Relaxed point defects in AsV3Ag4Hg4O16 (P2)

Each is one defect in a periodic cell, named by the atoms that it adds and removes. Nearby atoms may have rearranged, and its site needn't be the most stable one. Unless it was free, the lattice is the bulk crystal's, which may come from another functional.

O in place of one V atom (Ag12As3Hg12O49V8, charge +1), loosely relaxed in r2SCAN:
84
Lattice="0 10.1509 0 -9.7652 0 5.8866 0.7936 0 11.773" pbc="T T T"
O -0.889 2.708 0.98
O -0.592 7.352 1.845
O -2.691 5.398 2.021
V -1.625 6.392 2.897
V -4.767 1.278 3.025
Hg -1.296 3.092 2.989
Ag -1.591 9.986 2.959
Ag -4.84 4.721 3.128
O -3.649 0.299 3.893
O -0.696 5.408 3.897
O -2.481 7.614 3.854
O -5.801 2.285 4.04
O -2.027 2.821 4.934
O -5.404 7.917 4.881
O -7.573 9.818 4.949
O -0.508 10.064 4.856
O -3.952 4.939 5.174
Hg -3.04 7.33 5.817
Ag -6.402 5.383 5.937
V -6.491 8.879 5.871
Ag -2.984 0.399 5.962
As -9.658 3.796 5.955
As -2.834 3.935 5.971
Hg -6.191 2.325 6.052
O -7.397 7.643 6.75
O -0.559 8.027 6.778
O -3.626 2.756 6.934
O -8.608 4.673 6.921
O -1.784 4.924 6.855
O -5.582 9.889 6.886
O -0.04 2.197 7.751
O -3.734 7.209 7.755
O -2.169 0.245 7.95
O -9.356 10.062 7.896
O -6.45 2.374 8.042
O -5.889 5.263 8.138
O -8.356 0.663 8.481
Hg -7.997 7.619 8.71
Hg -1.171 7.986 8.718
V -1.071 1.225 8.784
Ag -0.98 4.67 8.889
V -4.675 6.301 8.875
Ag -4.883 9.969 8.939
Hg -4.282 2.883 8.961
Ag -7.271 3.973 9.082
O -7.592 10.115 9.293
O -0.073 0.184 9.676
O -8.782 2.863 9.737
O -1.976 2.361 9.829
O -3.685 5.312 9.815
O -5.477 7.552 9.823
O -8.522 7.677 10.691
O -1.805 7.85 10.651
O -3.742 9.993 10.842
O -0.086 4.822 10.911
O -4.995 2.735 11.006
O -6.887 4.885 10.985
V -9.289 8.979 11.61
Ag -5.964 0.462 11.705
Hg -9.202 2.465 11.686
Ag -2.589 5.42 11.709
Ag -9.333 5.479 11.688
Hg 0.698 7.195 11.651
V -2.655 8.98 11.693
Hg -2.47 2.264 11.832
Hg -6.029 7.364 11.785
As -5.87 3.883 11.946
O -8.083 9.868 12.437
O -1.524 9.923 12.595
O -3.541 7.878 12.708
O -6.792 2.74 12.853
O -4.921 4.92 12.861
O -8.378 5.274 13.682
O -3.061 2.397 13.796
O -6.486 7.457 13.769
O -4.95 0.255 13.881
Ag -7.426 9.811 14.578
V -7.474 6.291 14.679
Hg -4.113 7.995 14.674
Hg -7.414 2.9 14.824
O -8.563 7.357 15.567
O -6.501 5.315 15.676
O -8.065 2.598 16.763
Ag -8.935 0.216 17.541

O in place of one V atom (Ag12As3Hg12O49V8, charge +3, atomic moments summing to 1.8 μB), loosely relaxed in r2SCAN:
84
Lattice="0 10.1509 0 -9.7652 0 5.8866 0.7936 0 11.773" pbc="T T T"
O -0.89 2.854 1.023
O -1.143 7.067 1.762
O -1.579 5.742 1.928
Ag -4.68 4.66 3.046
Hg -4.989 8.096 3.012
Ag -1.284 9.415 3.013
V -5.017 1.359 3.054
Hg -1.292 3.14 3.059
O -2.786 8.247 3.681
O -5.872 2.69 3.925
O 0.148 4.96 3.868
O -4.386 0.351 4.228
O -2.121 2.7 4.937
O -0.511 9.8 4.872
O -3.691 5.092 4.985
O -5.699 7.795 4.953
O -7.438 10.129 5.132
Hg -3.019 7.628 5.616
Ag -6.315 5.487 5.71
Hg -6.438 2.319 5.893
As -9.703 3.887 5.918
As -2.811 3.958 5.894
Ag -3.125 0.494 5.967
V -6.528 8.957 6.001
O -3.893 2.983 6.829
O -1.563 4.725 6.757
O -8.568 4.813 6.778
O -0.676 7.839 6.886
O -7.647 7.92 6.925
O -5.455 9.74 7.028
O -3.526 7.129 7.563
O -7.063 2.129 7.85
O -2.162 0.373 7.904
O -5.787 5.364 7.854
O 0.03 2.204 8.021
O -9.301 0.209 8.054
V -4.574 6.301 8.645
Hg -4.387 2.904 8.845
Ag -7.74 4.751 8.848
Hg -1.191 7.799 8.849
V -8.032 1.112 8.884
V -1.12 1.202 8.94
Ag -0.969 4.619 8.882
Hg -7.993 7.797 8.916
Ag -4.506 9.875 9.031
O -3.624 5.206 9.57
O -5.309 7.543 9.663
O -7.056 0.066 9.786
O -0.247 0.052 9.838
O -2.017 2.396 9.916
O -8.819 2.234 9.958
O -5.126 2.591 10.777
O -1.768 7.559 10.801
O -3.212 10.012 10.846
O -0.127 4.932 10.897
O -6.721 4.975 10.862
O -8.4 7.567 10.91
Ag -2.705 5.444 11.465
Hg -5.864 7.374 11.649
Ag -9.202 5.299 11.693
Hg 0.748 7.215 11.705
Ag -6.059 0.382 11.777
As -5.814 3.841 11.753
V -9.351 8.781 11.807
V -2.437 8.876 11.824
Hg -9.349 2.099 11.917
Hg -2.51 2.177 11.9
O -4.576 4.631 12.638
O -6.862 2.897 12.724
O -8.355 9.764 12.74
O -3.651 8.121 12.772
O -1.214 9.649 12.802
O -2.117 5.601 13.464
O -8.542 5.558 13.703
O -6.339 7.414 13.652
O -5.308 0.449 13.877
O -2.927 2.118 13.898
V -7.421 6.435 14.641
Hg -7.431 3.074 14.748
Ag -7.509 9.868 14.83
O -6.502 5.309 15.532
O -8.255 7.581 15.673
O -8.142 2.697 16.705
Ag -8.932 0.362 17.632

O in place of one V atom (Ag12As3Hg12O49V8, charge -1, atomic moments summing to 1.9 μB), loosely relaxed in r2SCAN:
84
Lattice="0 10.1509 0 -9.7652 0 5.8866 0.7936 0 11.773" pbc="T T T"
Ag -0.049 0.632 0.111
O -1.059 2.874 0.774
O -2.258 5.476 1.991
O -0.239 7.548 2.13
O 0.102 0.549 2.33
Hg -1.645 3.099 2.776
Hg -4.792 7.865 2.938
V -1.26 6.415 3.007
Ag -1.733 9.783 3.241
O -5.847 2.425 3.601
O -3.981 0.223 3.789
O -0.318 5.353 3.928
O -2.299 7.455 3.995
O -2.107 2.761 4.776
O -4.018 4.856 4.901
O -5.3 7.799 4.916
O -7.147 10.052 4.964
O -0.74 9.956 5.215
Hg -6.337 2.439 5.588
Hg 0.304 2.162 5.683
As -3.069 3.786 5.825
Ag -3.011 0.513 5.907
Hg -2.96 7.169 5.946
V -6.183 8.994 5.877
Ag 0.386 5.288 6.037
Hg -9.594 7.403 6.002
V 0.349 8.895 6.027
Ag -6.367 5.431 6.056
O -2.001 4.806 6.675
O -8.937 5.004 6.695
O -3.904 2.661 6.752
O -0.514 7.587 6.873
O -7.226 7.997 6.865
O -5.101 9.874 6.854
O -7.203 2.494 7.377
O -0.135 2.174 7.682
O -3.509 7.33 7.934
O -5.398 5.157 7.963
O -2.085 10.13 8.01
Ag -7.958 4.578 8.72
Ag -1.299 4.612 8.733
V -1.086 1.15 8.769
Ag -4.206 9.855 8.841
Hg -5.855 2.471 8.894
V -4.465 6.2 8.91
Hg -1.028 7.714 8.86
Hg -7.52 8.482 8.902
O -8.677 0.979 9.031
O -8.976 2.315 9.542
O -6.132 0.027 9.641
O -2.076 2.346 9.567
O -0.061 0.345 9.848
O -5.543 7.239 9.84
O -3.456 5.32 9.931
O -0.318 4.955 10.661
O -5.043 2.815 10.81
O -8.389 8.065 10.805
O -3.31 9.939 10.827
O -7.141 4.722 10.873
O -1.462 7.776 10.86
Hg -2.682 2.266 11.509
As 0.672 3.997 11.622
Ag -5.972 0.164 11.712
As -6.06 3.808 11.792
Hg -6.007 7.239 11.829
V -2.418 8.877 11.816
Ag -2.595 5.393 11.911
O -6.927 2.6 12.68
O -5.116 4.832 12.745
O -3.5 7.821 12.725
O -1.39 9.778 12.825
O -8.473 9.817 12.962
O -3.069 2.188 13.516
O -5.164 0.181 13.675
O -6.405 7.414 13.832
O -8.344 5.295 13.892
V -4.118 1.201 14.531
Hg -7.637 2.931 14.612
Ag -4.109 4.708 14.686
V -7.392 6.345 14.828
Ag -7.458 9.869 14.878
O -6.409 5.4 15.818
O -8.376 7.489 15.758
O -8.191 2.824 16.611

O in place of one V atom (Ag12As3Hg12O49V8, charge -3), loosely relaxed in r2SCAN:
84
Lattice="0 10.1509 0 -9.7652 0 5.8866 0.7936 0 11.773" pbc="T T T"
Ag -0.097 0.413 0.138
O -1.103 2.788 0.766
O -2.297 5.376 2.07
O -0.345 7.516 2.137
Hg -1.77 3.045 2.791
Ag -4.908 4.619 2.972
V -1.303 6.385 3.039
Ag -1.687 9.881 3.305
O -3.96 0.326 3.91
O -0.326 5.376 3.979
O -2.373 7.42 4
O -5.379 7.753 4.849
O -2.093 2.761 4.857
O -4.095 4.751 4.973
O -7.255 10.019 4.966
O -0.677 9.905 5.287
Hg -6.329 2.45 5.506
V -6.274 8.927 5.836
As -3.073 3.754 5.898
Ag -3.004 0.438 5.989
Hg -2.963 7.237 5.957
Hg -9.604 7.378 6.022
Ag 0.387 5.222 6.051
Ag -6.469 5.432 6.12
O -2.044 4.841 6.712
O -9.045 4.982 6.736
O -5.182 9.827 6.75
O -3.848 2.619 6.865
O -0.458 7.522 6.903
O -7.279 7.943 6.891
O -6.923 3.029 7.309
O -0.035 2.103 7.594
O -3.439 7.424 7.939
O -5.35 5.299 7.988
O -1.987 10.141 8.001
O -9.386 0.316 8.184
O -8.594 1.5 8.442
V -0.999 1.158 8.741
Ag -1.343 4.641 8.76
Ag -7.95 4.701 8.765
Hg -7.467 9.005 8.822
Ag -4.233 9.905 8.837
Hg -5.679 2.468 8.85
V -4.448 6.346 8.931
Hg -0.998 7.747 8.877
O -9.243 2.387 9.335
O -1.985 2.364 9.545
O -6.298 0.363 9.772
O 0.005 0.353 9.843
O -5.528 7.44 9.785
O -3.47 5.455 9.978
O -0.395 4.905 10.707
O -8.404 7.992 10.73
O -4.945 2.869 10.85
O -7.04 4.788 10.883
O -1.396 7.846 10.88
O -3.327 9.948 10.939
Hg -9.358 2.021 11.428
Hg -2.651 2.203 11.487
As 0.616 3.94 11.646
Hg -6.1 7.292 11.748
Ag -5.916 0.169 11.809
As -6.007 3.819 11.806
V -9.342 8.802 11.904
V -2.465 8.833 11.868
Ag -2.624 5.345 11.967
O -6.93 2.61 12.635
O -3.546 7.66 12.673
O -5.113 4.822 12.825
O -8.325 9.697 12.921
O -1.552 9.698 12.973
O -3.093 2.161 13.514
O -5.006 10.107 13.711
O -6.468 7.327 13.774
O -8.397 5.213 13.923
V -4.1 1.128 14.536
Hg -7.692 2.899 14.585
Hg -4.049 7.752 14.655
V -7.407 6.278 14.815
Ag -7.446 9.83 14.854
O -5.22 2.27 15.268
O -6.399 5.359 15.806
O -8.353 7.422 15.765
O -8.176 2.847 16.623

O in place of one V atom (Ag12As3Hg12O49V8, charge -5), loosely relaxed in r2SCAN:
84
Lattice="0 10.1509 0 -9.7652 0 5.8866 0.7936 0 11.773" pbc="T T T"
As -0.045 3.836 0.037
O -0.946 2.707 0.98
O -0.759 7.376 2.018
O -2.744 5.346 2.218
Hg -1.54 3.051 2.971
Ag -1.415 9.766 2.954
V -1.667 6.358 3.112
O -5.61 2.346 3.637
O -3.66 0.272 3.762
O -0.593 5.299 3.964
O -2.491 7.441 4.113
O -5.597 7.75 4.444
Ag -7.602 8.874 4.593
O -2.174 2.772 4.957
O -4.037 4.955 5.028
O -0.633 9.997 4.952
Hg -6.612 2.684 5.594
Ag -9.526 0.442 5.754
O -6.672 0.391 5.825
Ag -3.073 0.406 5.842
As -3.089 3.887 5.91
Ag 0.247 5.346 5.922
Ag -6.545 5.515 5.927
Hg -4.204 7.684 5.952
O -7.617 7.511 6.492
O -0.368 7.71 6.638
O -4.131 2.73 6.68
O -8.879 4.863 6.892
O -2.046 4.66 6.964
O -6.388 10.086 7.102
O -4.926 9.908 7.216
O -2.059 0.182 7.784
O -3.297 7.278 7.791
O -8.931 0.311 7.903
O 0.036 2.11 7.916
O -7.055 2.563 7.869
O -5.382 5.321 7.893
Hg -7.904 7.84 8.445
Hg -0.966 7.913 8.567
Hg -4.71 2.911 8.688
V -1.193 1.228 8.787
V -7.916 1.355 8.79
V -4.361 6.338 8.811
Ag -1.038 4.67 8.913
Ag -7.958 4.759 8.887
Ag -4.519 9.982 9.26
O -2.245 2.483 9.511
O -5.332 7.535 9.691
O -6.909 0.493 9.839
O -8.993 2.405 9.78
O -3.418 5.395 9.837
O -0.477 0.293 9.986
O -8.322 7.964 10.449
O -1.511 7.836 10.536
O -4.997 2.822 10.753
O -6.916 4.932 10.807
O -0.352 4.87 11.012
O -3.334 10.14 10.971
Hg -2.564 2.363 11.542
Hg -6.051 7.279 11.598
V -9.299 8.923 11.557
V -2.342 8.929 11.639
As -6.014 3.834 11.745
Hg -9.298 2.26 11.808
Hg 0.672 7.103 11.776
Ag -6.067 0.403 11.878
Ag -2.682 5.36 11.908
O -3.366 7.745 12.454
O -8.288 9.862 12.507
O -6.939 2.714 12.589
O -4.972 4.795 12.67
O -1.277 9.696 12.676
O -4.774 0.14 13.594
O -2.826 2.278 13.553
O -6.566 7.244 13.567
O -8.598 5.212 13.739
Hg -3.994 7.798 14.386
V -3.86 1.219 14.536
V -7.522 6.189 14.607
Hg -7.425 0.853 14.8
Ag -4.278 4.688 14.804
O -6.528 5.249 15.604
O -8.466 7.303 15.587
O -8.125 2.856 16.664

O in place of one V atom (Ag12As3Hg12O49V8, charge +2, atomic moments summing to 2.8 μB), loosely relaxed in r2SCAN:
84
Lattice="0 10.1509 0 -9.7652 0 5.8866 0.7936 0 11.773" pbc="T T T"
O -0.9 2.863 1.019
O -2.813 5.688 1.762
O -1.012 7.134 1.794
O -1.487 5.809 2.016
V -5.01 1.355 3.042
Ag -4.738 4.713 3.042
Hg -4.963 8.06 2.997
Ag -1.287 9.403 3.013
Hg -1.314 3.173 3.05
O -2.77 8.209 3.691
O -5.911 2.631 3.937
O 0.142 4.96 3.857
O -4.343 0.34 4.189
O -2.128 2.705 4.932
O -5.676 7.779 4.937
O -0.501 9.817 4.874
O -3.7 5.095 5.017
O -7.436 10.093 5.12
Hg -3.015 7.603 5.625
Ag -6.252 5.433 5.688
Ag -9.729 0.373 5.865
Hg -6.446 2.3 5.905
As -9.701 3.887 5.917
As -2.807 3.96 5.9
Ag -3.112 0.472 5.96
Hg 0.387 2.095 6.022
V -6.507 8.939 5.984
O -3.866 2.967 6.846
O -1.543 4.711 6.752
O -8.545 4.786 6.765
O -0.656 7.842 6.876
O -7.61 7.903 6.916
O -5.444 9.741 7.01
O -3.505 7.143 7.587
O -2.176 0.353 7.918
O -7.057 2.127 7.861
O -5.762 5.358 7.868
O -9.295 0.201 8.045
O 0.006 2.198 8.016
V -4.559 6.297 8.662
Ag -7.74 4.734 8.825
Hg -1.196 7.819 8.835
V -8.041 1.107 8.884
V -1.14 1.205 8.945
Hg -4.405 2.926 8.851
Ag -0.991 4.635 8.891
Hg -7.978 7.782 8.904
Ag -4.511 9.872 9.019
O -3.611 5.217 9.584
O -5.316 7.534 9.678
O -7.067 0.06 9.785
O -0.263 0.079 9.858
O -8.84 2.227 9.95
O -2.041 2.404 9.911
O -5.168 2.604 10.769
O -1.762 7.626 10.79
O -6.812 4.949 10.868
O -0.121 4.944 10.907
O -8.388 7.585 10.899
O -3.264 10.056 10.861
Ag -2.62 5.402 11.505
Ag -9.195 5.263 11.684
Hg 0.746 7.241 11.69
Hg -5.854 7.334 11.664
Ag -6.037 0.365 11.758
As -5.863 3.842 11.759
V -9.337 8.79 11.797
V -2.46 8.911 11.813
Hg -2.534 2.226 11.901
O -4.67 4.677 12.627
O -6.901 2.862 12.714
O -8.345 9.779 12.733
O -3.654 8.108 12.756
O -1.26 9.688 12.806
O -8.549 5.538 13.686
O -6.341 7.391 13.666
O -5.264 0.434 13.841
O -2.948 2.186 13.899
V -7.441 6.413 14.639
Hg -7.445 3.04 14.743
Ag -7.503 9.862 14.816
O -6.55 5.282 15.54
O -8.283 7.57 15.653
O -8.166 2.682 16.701

O in place of one V atom (Ag12As3Hg12O49V8, charge -2, atomic moments summing to 0.9 μB), loosely relaxed in r2SCAN:
84
Lattice="0 10.1509 0 -9.7652 0 5.8866 0.7936 0 11.773" pbc="T T T"
O -1.071 2.891 0.75
O -2.268 5.469 1.998
O -0.228 7.516 2.127
O 0.117 0.486 2.397
Hg -1.569 3.03 2.776
Hg -4.785 7.853 2.916
V -1.26 6.404 3.004
Ag -1.827 9.844 3.294
O -5.872 2.452 3.585
O -4.04 0.242 3.818
O -0.327 5.329 3.926
O -2.285 7.452 3.996
O -2.132 2.752 4.764
O -4.035 4.856 4.899
O -5.291 7.777 4.892
O -7.094 10.057 4.946
O -0.726 9.964 5.333
Hg -6.359 2.448 5.576
Hg 0.287 2.178 5.71
As -3.086 3.778 5.811
Ag -2.973 0.515 5.932
Hg -2.943 7.173 5.94
V -6.151 8.983 5.862
Ag 0.384 5.287 6.031
Hg -9.597 7.443 5.995
Ag -9.731 0.592 6.076
Ag -6.388 5.439 6.051
V 0.376 8.887 6.059
O -3.923 2.656 6.739
O -2.013 4.79 6.667
O -8.941 5.018 6.676
O -5.058 9.858 6.829
O -0.492 7.556 6.883
O -7.208 8.009 6.853
O -7.251 2.493 7.353
O -0.096 2.147 7.725
O -3.52 7.327 7.916
O -5.405 5.148 7.95
O -2.039 10.114 8.055
Ag -7.973 4.565 8.713
Ag -1.318 4.601 8.727
V -1.052 1.14 8.82
Ag -4.174 9.839 8.832
Hg -5.922 2.428 8.887
V -4.485 6.205 8.893
Hg -1.021 7.692 8.858
Hg -7.569 8.602 8.874
O -8.662 0.942 9.157
O -6.106 0.042 9.619
O -8.965 2.325 9.593
O -2.061 2.348 9.583
O -5.572 7.251 9.796
O -0.039 0.357 9.92
O -3.473 5.337 9.924
O -0.328 4.968 10.647
O -5.049 2.823 10.776
O -1.466 7.76 10.845
O -8.405 8.073 10.78
O -3.339 9.965 10.832
O -7.134 4.746 10.869
Hg -2.684 2.257 11.521
As 0.667 4.01 11.606
Ag -5.988 0.172 11.7
As -6.05 3.816 11.769
Hg -6.034 7.251 11.787
V -2.443 8.87 11.79
Ag -2.589 5.401 11.903
O -6.905 2.609 12.666
O -5.099 4.835 12.72
O -3.531 7.799 12.702
O -1.439 9.758 12.789
O -8.406 9.776 12.991
O -3.071 2.195 13.528
O -5.172 0.191 13.663
O -6.412 7.406 13.798
O -8.354 5.3 13.892
V -4.141 1.214 14.53
Hg -7.627 2.949 14.594
Ag -4.091 4.713 14.664
V -7.39 6.355 14.813
Ag -7.456 9.886 14.911
O -6.396 5.415 15.796
O -8.357 7.503 15.751
O -8.189 2.854 16.588

O in place of one V atom (Ag12As3Hg12O49V8, charge -4, atomic moments summing to 0.9 μB), loosely relaxed in r2SCAN:
84
Lattice="0 10.1509 0 -9.7652 0 5.8866 0.7936 0 11.773" pbc="T T T"
As -0.027 3.819 0.048
O -0.972 2.719 0.987
O -0.74 7.387 2.037
O -2.722 5.344 2.211
Hg -1.572 3.058 2.976
Ag -1.437 9.755 2.96
V -1.653 6.355 3.118
O -3.723 0.261 3.748
O -5.707 2.342 3.717
O -0.582 5.303 3.983
O -2.486 7.44 4.113
O -5.613 7.719 4.452
Ag -7.613 8.911 4.662
O -0.593 10.013 4.933
O -2.201 2.725 4.955
O -4.072 4.895 5.031
Hg -6.597 2.73 5.613
O -6.569 0.319 5.764
Ag -2.972 0.365 5.79
As -3.114 3.835 5.915
Ag 0.235 5.359 5.949
Ag -6.555 5.587 5.931
Hg -4.152 7.565 5.909
O -7.65 7.572 6.493
O -0.341 7.75 6.649
O -4.153 2.682 6.701
O -8.853 4.849 6.892
O -2.07 4.604 6.966
O -6.267 10.061 7.022
O -4.867 9.76 7.123
O -7.058 2.552 7.75
O -2.06 0.201 7.783
O -3.262 7.237 7.769
O -8.902 0.326 7.891
O 0.063 2.095 7.948
O -5.374 5.315 7.889
Hg -7.914 7.883 8.453
Hg -0.949 7.923 8.581
Hg -4.695 2.944 8.708
V -1.202 1.236 8.802
V -7.933 1.412 8.767
V -4.343 6.329 8.804
Ag -1.055 4.664 8.915
Ag -7.959 4.797 8.895
Ag -4.47 9.94 9.192
O -2.264 2.474 9.538
O -5.306 7.543 9.669
O -6.871 0.552 9.753
O -8.984 2.442 9.777
O -3.423 5.382 9.848
O -0.518 0.285 10.003
O -1.512 7.833 10.547
O -8.274 7.996 10.461
O -5.039 2.8 10.752
O -6.934 4.927 10.823
O -0.308 4.859 10.999
O -3.364 10.138 10.959
Hg -2.597 2.368 11.578
Hg -6.027 7.266 11.58
V -9.262 8.95 11.566
V -2.355 8.939 11.636
Ag -6.028 0.433 11.795
Hg -9.28 2.296 11.825
As -6.025 3.833 11.759
Hg 0.647 7.085 11.778
Ag -2.659 5.372 11.906
O -3.387 7.768 12.457
O -8.252 9.911 12.5
O -6.942 2.729 12.634
O -4.957 4.79 12.655
O -1.32 9.725 12.69
O -6.553 7.221 13.548
O -4.844 0.188 13.605
O -2.909 2.308 13.595
O -8.649 5.272 13.789
Hg -4.016 7.8 14.396
V -3.932 1.236 14.573
V -7.516 6.216 14.623
Hg -7.499 0.767 14.78
Ag -4.285 4.69 14.79
O -6.549 5.239 15.612
O -8.395 7.386 15.617
O -8.107 2.793 16.714
Ag -8.813 0.443 17.559

O in place of one As atom (Ag12As2Hg12O49V9, charge +1), loosely relaxed in r2SCAN:
84
Lattice="0 10.1509 0 -9.7652 0 5.8866 0.7936 0 11.773" pbc="T T T"
O -0.98 2.642 1.061
O -2.427 5.214 1.936
O -0.646 7.588 1.851
V -1.382 6.281 2.78
Ag -1.444 9.795 2.853
Hg -1.566 2.657 2.976
Hg -4.778 7.838 3.01
Ag -4.927 4.597 3.113
O -0.187 5.365 3.59
O -3.846 0.069 3.771
O -2.344 7.208 3.898
O -5.791 2.251 3.991
O -7.095 9.798 4.884
O -0.617 9.929 4.903
O -2.18 2.593 4.957
O -5.33 7.605 4.984
O -4.106 4.747 5.126
Ag -3.004 0.243 5.842
Hg -6.455 2.124 5.926
As -3.01 3.742 5.932
Hg -2.966 7.056 5.859
V -6.247 8.802 5.922
V 0.356 8.942 5.867
Ag -6.552 5.319 5.969
O -9.393 5.133 6.338
O -1.878 4.75 6.688
O -0.64 7.76 6.746
O -7.376 7.799 6.873
O -5.23 9.773 6.878
O -3.824 2.643 6.972
O -2.008 0.19 7.847
O -3.552 7.214 7.842
O -6.834 2.351 7.917
O -0.146 2.385 7.873
O -8.864 0.304 7.955
O -5.683 5.33 8.025
Ag -1.002 4.752 8.701
Hg -1.114 7.882 8.715
V -1.093 1.225 8.793
Ag -7.848 4.772 8.767
Hg -7.877 7.99 8.835
V -7.875 1.283 8.887
Hg -4.555 2.965 8.908
V -4.554 6.288 8.905
Ag -4.521 9.855 8.936
O -0.038 0.209 9.75
O -6.889 0.281 9.842
O -2.124 2.267 9.763
O -5.362 7.545 9.834
O -8.811 2.448 9.853
O -3.55 5.276 9.864
O -1.678 7.827 10.664
O -0.587 5.231 10.814
O -8.333 7.89 10.815
O -5.129 2.722 10.916
O -3.517 9.949 10.888
O -6.809 5.001 11.01
O 0.439 4.475 11.362
Ag 0.245 1.166 11.566
Ag -9.253 5.449 11.625
V -2.431 8.977 11.733
Ag -6.069 0.36 11.839
Hg -2.663 2.248 11.758
Hg -9.332 2.321 11.807
Ag -2.594 5.291 11.816
Hg -5.935 7.353 11.797
As -5.885 3.922 11.914
O -1.202 10.027 12.442
O -4.681 4.777 12.771
O -8.505 9.927 12.788
O -6.862 2.891 12.884
O -3.269 7.954 12.855
O -3.201 2.22 13.729
O -5.182 0.174 13.793
O -8.587 5.441 13.779
O -6.32 7.226 13.8
V -4.124 1.117 14.726
V -7.494 6.307 14.741
Ag -7.477 9.823 14.774
Hg -7.477 2.717 14.892
O -8.384 7.571 15.602
O -6.692 5.206 15.765
O -7.936 2.213 16.825
Hg -8.932 7.634 17.574

O in place of one As atom (Ag12As2Hg12O49V9, charge +3), loosely relaxed in r2SCAN:
84
Lattice="0 10.1509 0 -9.7652 0 5.8866 0.7936 0 11.773" pbc="T T T"
O -1.267 2.025 0.796
O -2.375 5.106 1.984
O -0.555 7.36 2.007
Hg -1.62 2.598 2.747
V -1.455 6.194 2.952
Hg -4.896 7.957 2.964
Ag -1.59 9.707 3.083
O -6.201 2.217 3.939
O -0.325 5.323 3.874
O -2.509 7.241 3.916
O -4.032 0.356 4.002
O -2.11 2.901 4.781
O -4.285 4.772 4.887
O -5.657 8.038 4.883
O -0.692 9.832 5.038
O -7.89 9.938 5.166
As -3.1 3.881 5.764
Ag -6.192 5.277 5.826
Hg -6.509 2.255 5.949
Hg 0.318 2.301 5.893
Hg -2.946 7.373 5.901
Ag -2.978 0.377 5.994
Ag -9.638 0.706 6.024
Hg -9.579 7.049 6
V 0.356 8.927 6.021
V -6.571 9.035 5.965
O -8 5.238 6.647
O -3.881 2.664 6.721
O -2.185 4.951 6.701
O -5.561 10.073 6.842
O -0.558 7.744 6.984
O -7.293 7.909 7.049
O -5.274 5.252 7.711
O -8.829 0.273 7.837
O -3.58 7.613 7.841
O -6.922 2.48 7.947
O -0.102 2.49 7.89
O -1.857 0.22 7.982
Hg -4.46 2.937 8.716
Ag -1.23 4.573 8.708
Ag -7.911 4.827 8.668
V -4.385 6.34 8.741
Ag -4.438 9.878 8.792
V -7.897 1.316 8.863
V -0.979 1.311 8.916
Hg -1.024 7.898 8.957
Hg -7.902 7.972 8.989
O -3.26 5.44 9.663
O -6.929 0.318 9.808
O -9.004 2.286 9.792
O -2.086 2.314 9.805
O -5.469 7.217 9.762
O 0.128 0.465 9.951
O 0.216 4.788 10.39
O -4.971 2.778 10.728
O -7.17 4.655 10.713
O -1.436 7.813 10.936
O -3.556 9.825 10.853
O -8.351 7.864 10.967
As -6.024 3.819 11.631
Ag -5.985 0.308 11.794
Hg -2.696 2.118 11.798
Ag -9.322 5.444 11.836
Ag -2.523 5.39 11.77
Hg -5.918 7.241 11.785
V -2.595 8.813 11.846
O -5.1 4.934 12.512
O -6.782 2.631 12.624
O -3.578 7.638 12.756
O -8.483 9.997 12.838
O -1.789 9.758 12.963
O -3.407 2.349 13.748
O -8.256 5.316 13.749
O -6.492 7.5 13.772
O -5.209 0.091 13.858
Ag -4.02 4.66 14.453
Hg -7.462 3.096 14.587
V -4.286 1.207 14.769
V -7.293 6.308 14.753
Ag -7.45 9.834 14.76
O -6.118 5.331 15.641
O -8.271 7.278 15.781
O -8.269 2.922 16.589
O -8.981 3.968 17.158

O in place of one As atom (Ag12As2Hg12O49V9, charge -1), loosely relaxed in r2SCAN:
84
Lattice="0 10.1509 0 -9.7652 0 5.8866 0.7936 0 11.773" pbc="T T T"
O -1.043 2.482 1.02
O -2.472 5.334 1.963
O -0.57 7.537 1.961
Hg -1.572 2.723 2.938
V -1.463 6.33 2.89
Ag -1.413 9.838 2.865
V -4.866 1.212 2.975
Ag -4.909 4.63 2.97
Hg -4.888 7.959 2.953
O -3.757 0.178 3.777
O -0.377 5.354 3.777
O -2.444 7.371 3.9
O -5.629 2.318 4.057
O -5.419 7.855 4.927
O -0.537 9.913 4.897
O -2.082 2.748 4.955
O -3.962 4.916 4.981
O -7.501 9.839 5.086
Ag -3.039 0.323 5.817
Ag -9.735 0.724 5.911
Hg -6.736 2.277 5.914
As -3.001 3.863 5.895
Ag -6.477 5.338 5.935
Hg -3.02 7.234 5.866
V 0.395 8.908 5.885
V -6.421 8.878 5.958
O -9.029 5.112 6.563
O -3.971 2.752 6.785
O -0.638 7.804 6.812
O -1.966 4.799 6.851
O -7.328 7.683 6.91
O -5.448 9.891 6.895
O -2.132 0.248 7.79
O -0.084 2.3 7.84
O -3.565 7.388 7.843
O -5.547 5.315 7.906
O -8.723 0.172 7.962
O -6.766 2.305 8.02
Ag -8.063 4.572 8.724
V -1.127 1.208 8.763
Hg -4.445 2.95 8.808
V -4.509 6.298 8.836
Hg -1.138 7.889 8.786
Ag -4.491 9.869 8.838
V -7.79 1.198 8.932
Ag -0.895 4.593 8.871
Hg -7.875 7.865 8.867
O -0.208 0.172 9.733
O -2.093 2.359 9.691
O -8.829 2.335 9.812
O -3.478 5.316 9.773
O -5.421 7.439 9.806
O -6.835 0.226 9.938
O -1.687 7.725 10.745
O -4.948 2.757 10.832
O -6.909 4.851 10.759
O -8.363 7.777 10.844
O -3.55 9.934 10.794
O -0.243 5.105 11.029
As -5.906 3.885 11.715
O 0.686 4.344 11.706
Ag -9.335 5.385 11.745
V -2.582 8.9 11.722
Hg -9.36 2.242 11.764
Hg -2.356 2.232 11.757
Ag -2.57 5.334 11.776
Hg -5.966 7.264 11.782
Hg 0.77 7.547 11.753
Ag -5.926 0.329 11.904
O -6.85 2.771 12.632
O -1.505 9.847 12.61
O -4.928 4.895 12.665
O -3.579 7.865 12.746
O -8.411 9.881 12.76
O -3.261 2.288 13.649
O -8.555 5.335 13.838
O -6.504 7.359 13.758
O -5.222 0.22 13.953
Hg -7.321 2.737 14.651
V -7.506 6.324 14.752
Ag -7.571 9.852 14.814
O -6.515 5.35 15.722
O -8.443 7.512 15.66
O -7.857 2.493 16.564
